Relaxed point defects in La2Sn2O7 (Fd-3m)

Each is one defect in a periodic cell, named by the atoms that it adds and removes. Nearby atoms may have rearranged, and its site needn't be the most stable one. Unless it was free, the lattice is the bulk crystal's, which may come from another functional.

O in place of one La atom (La15O57Sn16, charge -2, atomic moments summing to 0.8 μB), loosely relaxed in r2SCAN:
88
Lattice="0 10.728 0 -10.728 0 0 0 0 10.728" pbc="T T T"
Sn -10.712 0.02 0.021
La -5.356 0.015 0.016
Sn -8.023 2.708 0.041
La -2.66 2.696 0.009
La -10.715 5.376 0.018
Sn -5.349 5.382 0.002
La -8.032 8.072 0.009
O -6.671 4.06 0.815
O -1.329 9.402 0.871
O -7.173 1.334 1.332
O -9.396 3.558 1.333
O -3.993 4.524 1.339
O -6.206 6.737 1.341
O -1.781 6.723 1.328
O -4.007 8.949 1.328
O -4.001 1.363 1.366
O -0.847 1.358 1.36
O -9.366 6.732 1.368
O -9.373 9.883 1.359
O -1.306 4.037 1.799
O -6.693 9.424 1.799
Sn -8.02 0.041 2.705
La -2.66 0.006 2.697
Sn -10.689 2.711 2.704
Sn -2.64 5.378 2.668
La -10.726 8.07 2.699
Sn -5.352 8.09 2.669
La -5.228 2.772 2.771
La -7.957 5.502 2.773
O -7.362 3.367 3.371
O -3.913 6.817 3.387
O -9.4 1.33 3.549
O -3.341 3.933 3.936
O -6.797 7.39 3.937
O -1.305 1.802 4.038
O -1.324 6.244 4.021
O -8.928 9.425 4.038
O -4.486 9.406 4.021
O -1.338 9.393 4.048
O -6.672 0.812 4.062
O -9.917 4.058 4.063
O -6.489 4.241 4.24
O -3.991 1.337 4.524
O -9.393 6.739 4.525
La -2.767 7.962 5.32
La -10.713 0.017 5.381
Sn -5.349 0 5.384
Sn -2.64 2.668 5.381
Sn -0.003 5.382 5.384
Sn -8.062 8.09 5.382
La -7.952 2.777 5.511
O -1.322 4.018 6.25
O -6.713 9.41 6.249
O -6.203 1.34 6.74
O -1.785 1.321 6.722
O -9.363 1.366 6.726
O -9.391 4.527 6.74
O -3.985 6.746 6.749
O -0.849 6.709 6.711
O -9.408 8.945 6.724
O -4.021 9.881 6.711
O -3.906 3.377 6.824
O -7.352 6.824 6.824
O -1.336 9.394 7.215
O -6.792 3.94 7.386
La -2.768 5.319 7.968
La -5.413 7.964 7.969
La -8.035 0.014 8.072
La -10.716 2.694 8.071
Sn -5.353 2.671 8.094
Sn -8.061 5.379 8.094
Sn -0.015 8.051 8.062
Sn -2.68 10.716 8.062
O -4.011 1.325 8.954
O -9.406 6.719 8.955
O -1.33 0.868 9.403
O -6.696 1.799 9.424
O -8.932 4.035 9.425
O -4.485 4.02 9.411
O -1.337 4.039 9.391
O -6.711 6.245 9.412
O -1.34 7.201 9.397
O -9.862 9.401 9.404
O -6.692 9.393 9.391
O -3.53 9.391 9.397
O -9.374 1.357 9.884
O -4.022 6.709 9.884
Sn -2.677 8.054 10.719

O in place of one La atom (La15O57Sn16, charge -4, atomic moments summing to 0.9 μB), loosely relaxed in r2SCAN:
88
Lattice="0 10.728 0 -10.728 0 0 0 0 10.728" pbc="T T T"
O -6.719 4.009 0.84
O -1.356 9.372 0.868
O -7.22 1.328 1.328
O -4.032 1.329 1.328
O -0.876 1.32 1.32
O -9.399 3.508 1.328
O -4.034 4.47 1.301
O -9.399 6.695 1.326
O -6.256 6.694 1.301
O -1.804 6.68 1.309
O -4.047 8.925 1.309
O -9.407 9.852 1.32
O -1.326 4.01 1.755
O -6.716 9.402 1.755
Sn -2.695 5.337 2.644
Sn -5.39 8.033 2.645
Sn -0.006 2.667 2.666
La -0.038 8.014 2.671
Sn -8.061 10.721 2.666
La -2.712 10.69 2.676
La -5.31 2.756 2.758
La -7.972 5.42 2.756
O -3.936 6.792 3.315
O -9.401 1.327 3.505
O -6.78 3.949 3.946
O -3.379 3.853 3.854
O -6.875 7.35 3.853
O -6.718 0.837 4.009
O -1.326 1.757 4.011
O -9.889 4.008 4.009
O -1.351 6.178 3.993
O -1.393 9.332 4.026
O -8.972 9.402 4.011
O -4.55 9.376 3.993
O -4.033 1.3 4.469
O -9.427 6.694 4.469
Sn -2.696 2.643 5.338
Sn -0.011 5.337 5.337
La -2.859 7.869 5.31
Sn -8.084 8.032 5.339
Sn -5.391 10.716 5.338
La -7.968 2.756 5.419
La -0.031 10.698 5.362
O -1.351 3.993 6.179
O -6.734 9.376 6.18
O -4.386 6.338 6.344
O -9.4 1.332 6.695
O -6.256 1.3 6.695
O -1.804 1.308 6.681
O -9.427 4.471 6.695
O -0.793 6.668 6.669
O -9.419 8.924 6.681
O -4.059 9.935 6.669
O -3.936 3.313 6.792
O -7.413 6.792 6.792
O -1.264 9.464 7.212
O -6.874 3.853 7.35
O -3.183 7.543 7.546
La -2.858 5.304 7.871
La -5.421 7.869 7.87
Sn -5.39 2.643 8.033
La -0.041 2.675 8.017
Sn -8.083 5.338 8.033
Sn -0.033 8.022 8.023
La -8.054 10.691 8.013
Sn -2.706 10.695 8.023
O -4.047 1.308 8.923
O -9.42 6.681 8.923
O -1.393 4.026 9.334
O -6.703 9.334 9.333
O -1.356 0.864 9.373
O -6.718 1.757 9.401
O -8.972 4.011 9.402
O -4.55 3.994 9.377
O -6.734 6.179 9.378
O -9.862 9.372 9.372
O -1.264 7.208 9.465
O -3.521 9.463 9.464
O -9.408 1.321 9.851
O -4.059 6.669 9.936
Sn -8.062 2.666 10.722
La -2.712 2.674 10.686
Sn -5.391 5.337 10.717
La -0.031 5.361 10.696
La -8.054 8.015 10.689
Sn -2.705 8.023 10.695
La -5.367 10.7 10.695
Sn -0.024 10.704 10.704

O in place of one Sn atom (La16O57Sn15, charge +2, atomic moments summing to 1.7 μB), loosely relaxed in r2SCAN:
88
Lattice="0 10.728 0 -10.728 0 0 0 0 10.728" pbc="T T T"
La -5.398 0.015 0.001
La -2.655 2.659 0.006
Sn -8.027 2.751 0.03
Sn -5.335 5.333 0.001
La -0.016 5.396 0.001
La -7.869 7.868 0
O -6.693 4.034 0.899
O -1.439 9.228 1.082
O -9.432 9.76 1.087
O -7.236 1.323 1.322
O -4.074 1.337 1.337
O -9.412 3.535 1.325
O -4.008 4.516 1.346
O -6.191 6.681 1.35
O -4.112 8.895 1.304
O -1.088 1.393 1.416
O -9.372 6.714 1.354
O -1.86 6.753 1.35
O -1.315 4.098 1.83
O -6.802 9.37 1.844
La -5.322 2.719 2.697
Sn -0.02 2.688 2.663
La -8.061 5.352 2.717
Sn -2.702 5.375 2.696
Sn -5.384 8.045 2.701
La -2.696 10.726 2.68
Sn -7.971 0.061 2.764
La -0.019 7.972 2.762
O -9.415 1.312 3.488
O -4.028 6.722 3.562
O -1.332 1.833 4.044
O -9.865 4.013 4.017
O -6.707 4.029 4.028
O -3.55 4.033 4.028
O -1.333 6.228 4.007
O -6.731 7.182 4.019
O -8.925 9.385 3.958
O -4.534 9.398 4.018
O -6.678 0.915 4.058
O -1.344 9.381 4.058
O -4.011 1.349 4.511
O -9.407 6.716 4.539
La -2.724 8.054 5.348
Sn -5.338 0.017 5.372
La -0.03 0.026 5.364
La -8.055 2.722 5.377
Sn -2.695 2.696 5.367
Sn -0.018 5.337 5.354
La -5.378 5.373 5.362
Sn -8.053 8.051 5.364
O -1.348 4.012 6.222
O -6.719 9.408 6.188
O -9.382 1.343 6.673
O -6.226 1.332 6.722
O -1.831 1.338 6.706
O -4.032 3.552 6.704
O -9.396 4.532 6.707
O -7.181 6.732 6.71
O -4.031 6.703 6.703
O -0.915 6.677 6.669
O -4.016 9.859 6.706
O -9.386 8.923 6.77
O -6.721 4.027 7.167
O -1.314 9.414 7.242
La -7.968 0.016 7.969
La -10.718 2.713 8.044
Sn -5.374 2.701 8.035
La -2.714 5.319 8.039
Sn -8.045 5.383 8.025
Sn -0.061 7.969 7.966
La -5.356 8.063 8.016
Sn -2.701 0.01 8.059
O -4.093 1.314 8.898
O -9.372 6.794 8.884
O -1.392 1.079 9.303
O -6.749 1.862 9.38
O -4.517 4.009 9.383
O -8.894 4.105 9.42
O -1.334 4.07 9.395
O -6.683 6.189 9.381
O -1.326 7.236 9.406
O -6.716 9.371 9.378
O -3.542 9.411 9.402
O -9.236 1.443 9.647
O -9.743 9.42 9.632
O -4.036 6.691 9.83
Sn -2.754 8.028 10.699
O -10.13 10.173 10.716

O in place of one Sn atom (La16O57Sn15, charge -2), loosely relaxed in r2SCAN:
88
Lattice="0 10.728 0 -10.728 0 0 0 0 10.728" pbc="T T T"
La -2.593 2.606 0.002
Sn -5.39 5.347 0.001
La -0.01 5.391 -0.001
La -8.03 8.089 0.113
O -1.081 9.168 0.631
O -6.742 4.02 0.872
O -7.237 1.322 1.329
O -4.079 1.348 1.345
O -9.427 3.488 1.312
O -4.055 4.537 1.362
O -9.374 6.65 1.367
O -6.205 6.723 1.357
O -1.843 6.756 1.357
O -3.898 8.916 1.375
O -1.174 1.419 1.489
O -9.198 9.52 1.543
O -1.3 4.125 1.827
O -6.547 9.461 1.855
Sn -0.047 2.653 2.643
La -2.638 0.101 2.686
La -5.391 2.686 2.651
La -8.061 5.338 2.679
Sn -2.68 5.384 2.678
La -10.633 8.093 2.708
Sn -5.32 8.062 2.697
Sn -8.043 10.697 2.698
O -9.41 1.324 3.497
O -4.023 6.708 3.569
O -6.709 0.867 4.026
O -9.869 4.021 3.994
O -6.708 4.024 4.037
O -3.553 4.027 4.008
O -1.358 6.221 4.041
O -6.715 7.208 4.024
O -1.343 9.397 4.002
O -1.293 1.874 4.106
O -4.494 9.377 4.067
O -8.884 9.461 4.193
O -4.038 1.354 4.472
O -9.384 6.723 4.531
Sn -0.012 5.346 5.349
Sn -5.366 0.009 5.373
La -0.025 0.027 5.379
La -8.091 2.681 5.353
Sn -2.692 2.698 5.357
La -5.374 5.379 5.363
Sn -8.042 8.062 5.418
La -2.689 8.068 5.354
O -1.376 4.047 6.231
O -6.671 9.375 6.248
O -1.882 1.273 6.585
O -9.398 1.346 6.659
O -6.265 1.355 6.699
O -4.056 3.538 6.682
O -9.374 4.537 6.681
O -7.169 6.707 6.715
O -4.038 6.721 6.7
O -0.879 6.709 6.663
O -4.023 9.873 6.712
O -9.361 8.917 6.843
O -6.731 4.027 7.188
O -1.337 9.402 7.223
Sn -5.381 2.697 8.045
La -2.707 5.322 8.032
Sn -0.058 7.993 8.025
La -8.053 0.106 8.096
Sn -2.687 0.052 8.054
La -0.013 2.599 8.149
Sn -8.062 5.383 8.058
La -5.384 8.068 8.052
O -4.159 1.268 8.851
O -9.382 6.754 8.894
O -1.528 1.225 9.216
O -1.418 7.1 9.32
O -6.632 1.875 9.446
O -4.512 4.046 9.362
O -8.912 4.124 9.44
O -1.339 4.092 9.401
O -6.699 6.221 9.38
O -6.739 9.4 9.399
O -3.521 9.399 9.399
O -9.248 1.417 9.567
O -10.107 9.149 9.672
O -4.077 6.708 9.856
O -0.416 9.948 10.323
La -5.355 0.03 10.711
Sn -8.094 2.653 10.693
Sn -2.715 7.991 10.679

O in place of one Sn atom (La16O57Sn15, charge -4), loosely relaxed in r2SCAN:
88
Lattice="0 10.728 0 -10.728 0 0 0 0 10.728" pbc="T T T"
La -0.011 5.407 0.003
La -8.156 8.139 0
O -1.774 9.813 0.244
O -6.706 4.009 0.859
O -7.207 1.336 1.324
O -4.075 1.356 1.334
O -9.379 3.522 1.333
O -4.031 4.535 1.349
O -1.859 6.749 1.283
O -4.03 8.837 1.308
O -9.379 6.65 1.368
O -6.208 6.677 1.362
O -1.134 1.537 1.46
O -1.122 9.391 1.468
O -9.163 9.537 1.493
O -1.254 4.188 1.854
O -6.542 9.474 1.86
La -2.571 0.047 2.608
La -8.034 5.336 2.645
La -5.354 2.679 2.653
Sn -0.022 2.694 2.657
Sn -2.668 5.413 2.658
Sn -5.34 8.047 2.678
Sn -8.032 10.702 2.659
La -10.59 8.094 2.767
O -9.391 1.333 3.491
O -4.015 6.709 3.564
O -6.705 0.872 4.009
O -9.858 4.021 4.017
O -6.693 4.023 4.024
O -3.532 4.046 4.003
O -1.346 6.24 4.047
O -6.695 7.185 4.017
O -4.493 9.37 4.04
O -1.281 1.885 4.094
O -1.328 9.396 4.129
O -8.837 9.45 4.128
O -4.05 1.387 4.471
O -9.333 6.669 4.517
Sn -5.356 0.012 5.345
Sn -2.684 2.695 5.345
La -0.002 0.038 5.373
La -8.052 2.661 5.35
Sn -10.724 5.36 5.369
La -5.356 5.359 5.352
Sn -8.022 8.051 5.379
La -2.675 8.084 5.379
O -1.372 4.057 6.222
O -6.663 9.366 6.226
O -1.876 1.279 6.575
O -9.437 8.87 6.618
O -9.375 1.358 6.67
O -6.221 1.371 6.662
O -4.029 3.549 6.69
O -9.359 4.501 6.675
O -7.18 6.691 6.696
O -4.029 6.692 6.694
O -0.853 6.717 6.703
O -4.002 9.888 6.659
O -6.711 4.018 7.172
O -1.333 9.401 7.231
Sn -2.679 0.034 8.036
Sn -5.371 2.676 8.038
La -2.669 5.345 8.038
Sn -8.049 5.357 8.046
La -5.392 8.061 8.021
Sn -10.699 8.07 8.06
La -8.172 0.005 8.176
La -10.717 2.604 8.153
O -4.113 1.282 8.858
O -9.446 6.62 8.857
O -1.476 1.182 9.176
O -4.51 4.037 9.35
O -9.609 9.255 9.267
O -3.65 9.334 9.256
O -6.625 1.853 9.433
O -8.873 4.111 9.445
O -1.335 4.089 9.399
O -6.684 6.215 9.354
O -1.353 7.192 9.363
O -6.676 9.388 9.394
O -9.274 1.47 9.613
O -4.044 6.675 9.817
La -2.567 2.551 10.694
Sn -8.066 2.659 10.694
Sn -5.374 5.348 10.713
Sn -2.747 8.029 10.65
La -5.33 10.715 10.707

O in place of one Sn atom (La16O57Sn15, charge -6), loosely relaxed in r2SCAN:
88
Lattice="0 10.728 0 -10.728 0 0 0 0 10.728" pbc="T T T"
Sn -2.687 8.042 0.016
La -8.155 8.138 0.003
Sn -8.172 2.556 0.08
O -6.743 3.984 0.858
O -1.498 9.231 1.117
O -6.854 1.304 1.311
O -4.046 1.322 1.318
O -9.423 3.88 1.306
O -4.07 4.486 1.349
O -1.886 6.586 1.26
O -9.41 6.686 1.316
O -6.242 6.658 1.349
O -4.141 8.846 1.262
O -9.298 1.438 1.43
O -1.276 1.461 1.463
O -9.268 9.459 1.461
O -1.301 4.051 1.853
O -6.676 9.426 1.853
La -2.593 0.004 2.572
Sn -8.174 0.083 2.554
Sn -10.65 2.555 2.556
La -5.384 2.634 2.636
La -8.098 5.348 2.633
La -10.724 8.136 2.573
Sn -2.682 5.326 2.66
Sn -5.402 8.045 2.659
O -4.036 6.692 3.513
O -9.42 1.303 3.873
O -6.74 0.852 3.987
O -9.874 3.984 3.985
O -6.721 4.01 4.009
O -3.565 4.03 4.03
O -1.39 6.202 4.039
O -6.697 7.164 4.032
O -4.527 9.338 4.04
O -1.3 1.849 4.056
O -8.878 9.426 4.052
O -1.363 9.367 4.064
O -4.067 1.348 4.485
O -9.379 6.659 4.485
La -8.092 2.632 5.344
Sn -2.682 2.661 5.327
La -5.395 5.333 5.338
Sn -0.01 5.327 5.326
Sn -8.07 8.045 5.327
La -2.682 8.044 5.34
Sn -5.399 10.719 5.33
La -0.007 10.722 5.36
O -1.391 4.041 6.202
O -6.687 9.337 6.202
O -1.882 1.265 6.59
O -9.466 8.846 6.588
O -9.411 1.321 6.685
O -6.242 1.349 6.662
O -4.036 3.512 6.693
O -9.378 4.485 6.658
O -7.215 6.692 6.693
O -4.046 6.679 6.675
O -0.872 6.687 6.686
O -4.04 9.856 6.688
O -6.699 4.029 7.165
O -1.37 9.359 7.214
Sn -2.686 0.018 8.043
Sn -5.402 2.661 8.047
Sn -8.068 5.325 8.047
La -2.688 5.339 8.04
Sn -10.711 8.042 8.042
La -5.385 8.037 8.04
La -8.153 0 8.137
La -0.007 2.576 8.144
O -4.14 1.263 8.844
O -9.47 6.584 8.84
O -1.495 1.111 9.234
O -9.61 9.23 9.232
O -4.527 4.04 9.338
O -6.691 6.203 9.34
O -6.675 1.849 9.429
O -8.879 4.05 9.427
O -1.365 4.071 9.368
O -1.372 7.213 9.356
O -6.659 9.364 9.366
O -3.52 9.358 9.358
O -9.267 1.461 9.451
O -4.044 6.687 9.856
La -2.589 2.574 10.725
Sn -5.403 5.326 10.716
La -0.01 5.363 10.722
La -5.368 10.725 10.724

O in place of one Sn atom (La16O57Sn15, charge +3, atomic moments summing to 2.5 μB), loosely relaxed in r2SCAN:
88
Lattice="0 10.728 0 -10.728 0 0 0 0 10.728" pbc="T T T"
Sn -7.992 2.737 0.03
Sn -5.344 5.338 0.002
La -7.876 7.882 0.001
La -2.689 2.745 0.082
O -6.677 4.03 0.904
O -1.422 9.153 1.071
O -9.444 9.806 1.081
O -7.242 1.301 1.313
O -4.059 1.336 1.344
O -9.382 3.55 1.327
O -3.999 4.527 1.345
O -9.37 6.718 1.343
O -6.199 6.682 1.347
O -1.864 6.76 1.345
O -4.123 8.89 1.293
O -1.04 1.36 1.554
O -1.3 4.102 1.835
O -6.807 9.372 1.842
Sn -10.683 2.749 2.7
La -5.333 2.704 2.709
La -8.038 5.373 2.71
Sn -2.699 5.38 2.706
Sn -5.395 8.04 2.696
La -2.764 10.649 2.694
Sn -7.967 0.062 2.775
La -0.008 7.962 2.768
O -9.387 1.339 3.514
O -4.027 6.725 3.557
O -1.352 1.836 3.949
O -9.83 4.038 4.043
O -6.705 4.029 4.032
O -3.558 4.025 4.016
O -1.328 6.225 4.009
O -6.731 7.186 4.026
O -8.932 9.391 3.954
O -4.546 9.392 4.009
O -6.675 0.923 4.063
O -1.349 9.373 4.059
O -4.016 1.329 4.499
O -9.406 6.727 4.549
La -0.006 0.017 5.345
Sn -2.708 2.684 5.341
La -2.716 8.027 5.347
Sn -5.353 0.008 5.367
La -8.041 2.725 5.397
La -5.373 5.376 5.363
Sn -0.009 5.352 5.362
Sn -8.056 8.058 5.373
O -1.343 3.996 6.184
O -6.738 9.424 6.197
O -1.834 1.305 6.636
O -6.191 1.328 6.744
O -9.393 1.353 6.688
O -4.02 3.552 6.7
O -9.414 4.524 6.725
O -7.188 6.724 6.709
O -4.037 6.705 6.704
O -0.919 6.67 6.673
O -4.034 9.829 6.681
O -9.384 8.922 6.785
O -6.709 4.025 7.175
O -1.295 9.409 7.238
La -7.962 0.064 7.986
Sn -5.346 2.714 8.042
La -0.077 2.717 7.979
La -2.726 5.334 8.035
Sn -8.044 5.368 8.019
La -5.387 8.046 8.004
Sn -0.052 7.957 7.965
Sn -2.716 10.691 7.988
O -3.964 1.357 8.889
O -9.377 6.765 8.899
O -1.543 1.043 9.363
O -6.66 1.85 9.408
O -8.895 4.022 9.383
O -4.49 4.009 9.402
O -1.347 4.062 9.4
O -6.707 6.173 9.391
O -1.329 7.226 9.394
O -6.724 9.387 9.375
O -3.558 9.398 9.37
O -9.739 9.476 9.615
O -9.357 1.54 9.686
O -4.049 6.683 9.819
La -5.376 0.01 10.721
La -0.003 5.393 10.721
Sn -2.77 8.021 10.675
O -10.095 10.254 10.698

O in place of one Sn atom (La16O57Sn15, charge +1, atomic moments summing to 2.6 μB), loosely relaxed in r2SCAN:
88
Lattice="0 10.728 0 -10.728 0 0 0 0 10.728" pbc="T T T"
La -2.682 2.688 0.011
Sn -5.344 5.34 0.001
La -0.009 5.38 0.004
La -7.891 7.891 0.002
Sn -2.724 8.045 0.001
O -6.707 4.021 0.876
O -1.474 9.29 1.087
O -9.394 9.728 1.112
O -7.233 1.316 1.314
O -4.069 1.346 1.339
O -9.409 3.527 1.328
O -1.86 6.681 1.326
O -4.123 8.89 1.307
O -1.093 1.418 1.427
O -4.029 4.5 1.355
O -9.382 6.707 1.351
O -6.205 6.67 1.359
O -1.33 4.045 1.841
O -6.783 9.365 1.846
Sn -7.998 0.043 2.723
Sn -10.724 2.694 2.684
La -5.348 2.704 2.692
La -8.07 5.357 2.701
Sn -2.7 5.361 2.692
Sn -5.389 8.041 2.702
La -0.056 8.013 2.688
La -2.696 10.715 2.664
O -9.413 1.308 3.487
O -4.027 6.714 3.551
O -8.934 9.387 3.95
O -6.697 0.899 4.039
O -1.322 1.84 4.047
O -9.854 4.019 4.026
O -6.708 4.035 4.03
O -3.551 4.024 4.026
O -1.337 6.223 4.007
O -6.732 7.181 4.025
O -4.533 9.389 4.024
O -1.352 9.381 4.063
O -4.027 1.351 4.519
O -9.408 6.722 4.534
La -2.712 8.035 5.345
Sn -5.36 0.013 5.366
La -0.021 0.023 5.365
La -8.042 2.707 5.384
Sn -2.686 2.689 5.368
La -5.369 5.377 5.369
Sn -0.013 5.355 5.359
Sn -8.064 8.064 5.364
O -1.349 4.027 6.217
O -6.726 9.41 6.194
O -6.22 1.339 6.722
O -1.839 1.324 6.701
O -9.383 1.351 6.669
O -4.023 3.552 6.706
O -9.386 4.532 6.701
O -7.184 6.73 6.703
O -4.03 6.707 6.702
O -0.895 6.695 6.688
O -4.027 9.847 6.695
O -9.388 8.932 6.774
O -6.713 4.027 7.177
O -1.311 9.412 7.241
La -8.013 0.064 8.05
Sn -5.358 2.7 8.04
La -2.707 5.346 8.035
Sn -8.04 5.387 8.026
Sn -0.043 7.997 8.004
La -5.361 8.06 8.017
Sn -2.709 10.71 8.034
La -10.698 2.701 8.07
O -4.035 1.33 8.886
O -9.367 6.78 8.882
O -1.428 1.081 9.297
O -6.666 1.862 9.408
O -4.496 4.029 9.378
O -8.891 4.121 9.418
O -1.344 4.064 9.39
O -6.673 6.204 9.372
O -1.318 7.235 9.415
O -6.703 9.377 9.376
O -3.536 9.406 9.398
O -9.296 1.47 9.646
O -9.709 9.391 9.604
O -4.026 6.703 9.852
La -5.382 0.011 10.724
Sn -8.048 2.714 10.721
O -10.133 10.18 10.714

O in place of one Sn atom (La16O57Sn15, charge -1, atomic moments summing to 0.9 μB), loosely relaxed in r2SCAN:
88
Lattice="0 10.728 0 -10.728 0 0 0 0 10.728" pbc="T T T"
La -2.616 2.639 0.048
La -8.024 8.078 0.115
O -1.089 9.271 0.589
O -6.738 4.014 0.873
O -7.24 1.315 1.322
O -4.081 1.351 1.344
O -9.43 3.487 1.309
O -4.037 4.533 1.346
O -6.205 6.724 1.348
O -1.831 6.786 1.347
O -9.381 6.638 1.356
O -3.886 8.917 1.367
O -1.181 1.432 1.474
O -9.196 9.502 1.544
O -1.299 4.129 1.827
O -6.541 9.465 1.85
Sn -0.044 2.651 2.647
La -2.652 0.097 2.696
La -5.392 2.683 2.661
La -8.065 5.33 2.675
Sn -2.679 5.39 2.674
La -10.621 8.076 2.714
Sn -5.324 8.061 2.695
Sn -8.048 10.695 2.693
O -9.419 1.315 3.495
O -4.027 6.704 3.555
O -6.718 0.871 4.023
O -9.869 4.013 4
O -6.711 4.023 4.031
O -3.549 4.024 4.002
O -1.355 6.222 4.03
O -6.722 7.212 4.018
O -1.338 9.395 4
O -1.299 1.857 4.116
O -4.494 9.377 4.057
O -8.894 9.464 4.197
O -4.03 1.345 4.492
O -9.393 6.724 4.532
La -8.08 2.683 5.347
Sn -0.016 5.34 5.345
La -2.697 8.045 5.333
Sn -5.38 0.003 5.359
La -0.016 0.025 5.382
Sn -2.695 2.701 5.365
La -5.382 5.377 5.359
Sn -8.047 8.061 5.414
O -1.373 4.042 6.229
O -6.683 9.377 6.245
O -6.243 1.345 6.71
O -1.871 1.325 6.676
O -9.393 1.352 6.658
O -4.059 3.549 6.68
O -9.394 4.533 6.701
O -7.186 6.704 6.712
O -4.038 6.712 6.699
O -0.887 6.696 6.661
O -4.044 9.856 6.695
O -9.371 8.919 6.852
O -6.739 4.023 7.194
O -1.354 9.386 7.198
Sn -5.374 2.702 8.045
La -2.711 5.311 8.027
La -5.406 8.044 8.042
Sn -0.071 7.987 8.007
Sn -2.728 10.726 8.011
La -8.041 0.099 8.087
La -10.69 2.638 8.123
Sn -8.067 5.39 8.061
O -4.062 1.326 8.866
O -9.392 6.786 8.907
O -1.464 1.019 9.272
O -1.413 7.115 9.325
O -6.623 1.856 9.441
O -4.513 4.043 9.366
O -1.347 4.035 9.394
O -8.916 4.128 9.441
O -6.71 6.222 9.386
O -6.74 9.395 9.4
O -3.543 9.387 9.385
O -9.264 1.433 9.561
O -10.147 9.268 9.65
O -4.077 6.697 9.848
O -0.296 10.082 10.439
La -5.362 0.021 10.723
Sn -8.089 2.652 10.695
Sn -5.393 5.341 10.725
La -0.016 5.384 10.726
Sn -2.73 7.986 10.666

O in place of one Sn atom (La16O57Sn15, charge -3, atomic moments summing to 0.9 μB), loosely relaxed in r2SCAN:
88
Lattice="0 10.728 0 -10.728 0 0 0 0 10.728" pbc="T T T"
O -1.744 9.832 0.293
O -6.705 3.999 0.864
O -7.221 1.322 1.321
O -4.074 1.343 1.337
O -9.385 3.514 1.33
O -4.014 4.549 1.339
O -3.984 8.879 1.325
O -0.856 9.568 1.31
O -9.368 6.642 1.366
O -6.19 6.68 1.354
O -1.823 6.86 1.355
O -1.178 1.565 1.478
O -9.229 9.549 1.501
O -1.245 4.224 1.843
O -6.598 9.436 1.835
La -8.019 5.32 2.645
La -2.586 0.103 2.652
La -5.36 2.676 2.653
Sn -0.029 2.712 2.661
Sn -2.666 5.423 2.664
Sn -5.341 8.054 2.672
Sn -8.047 10.706 2.666
La -10.573 8.009 2.813
O -9.408 1.326 3.487
O -4.013 6.718 3.56
O -6.707 0.865 4.003
O -9.858 4.024 4.018
O -6.689 4.012 4.032
O -3.531 4.042 3.997
O -6.693 7.181 4.013
O -4.503 9.379 4.032
O -1.281 1.884 4.099
O -1.34 6.239 4.057
O -8.844 9.43 4.112
O -1.34 9.375 4.053
O -4.035 1.37 4.461
O -9.334 6.664 4.522
Sn -5.363 0.01 5.349
Sn -2.684 2.695 5.35
La -0.011 0.02 5.365
La -8.059 2.657 5.359
Sn -10.721 5.349 5.383
La -5.356 5.361 5.355
Sn -8.017 8.047 5.38
La -2.687 8.08 5.383
O -1.372 4.051 6.226
O -6.666 9.365 6.225
O -1.873 1.281 6.584
O -9.439 8.871 6.612
O -9.393 1.337 6.664
O -6.223 1.371 6.656
O -4.033 3.544 6.687
O -9.36 4.488 6.681
O -7.176 6.69 6.699
O -4.033 6.698 6.696
O -0.857 6.712 6.706
O -4.009 9.881 6.671
O -6.712 4.016 7.173
O -1.339 9.396 7.225
Sn -2.682 0.035 8.035
Sn -5.376 2.67 8.035
La -2.671 5.337 8.018
Sn -8.05 5.353 8.045
Sn -10.699 8.062 8.049
La -5.402 8.066 8.018
La -0.001 2.587 8.156
La -8.178 10.721 8.175
O -4.119 1.277 8.861
O -9.446 6.619 8.854
O -1.478 1.143 9.212
O -4.515 4.031 9.346
O -9.63 9.247 9.278
O -3.618 9.344 9.303
O -6.631 1.848 9.432
O -8.875 4.11 9.449
O -1.338 4.087 9.392
O -6.697 6.218 9.363
O -1.353 7.196 9.38
O -6.679 9.383 9.396
O -9.281 1.461 9.61
O -4.051 6.661 9.814
Sn -2.769 7.992 10.643
La -5.362 0.007 10.705
La -2.594 2.578 10.684
Sn -8.072 2.651 10.692
Sn -5.384 5.336 10.709
La -10.718 5.39 10.713
La -8.154 8.125 10.708
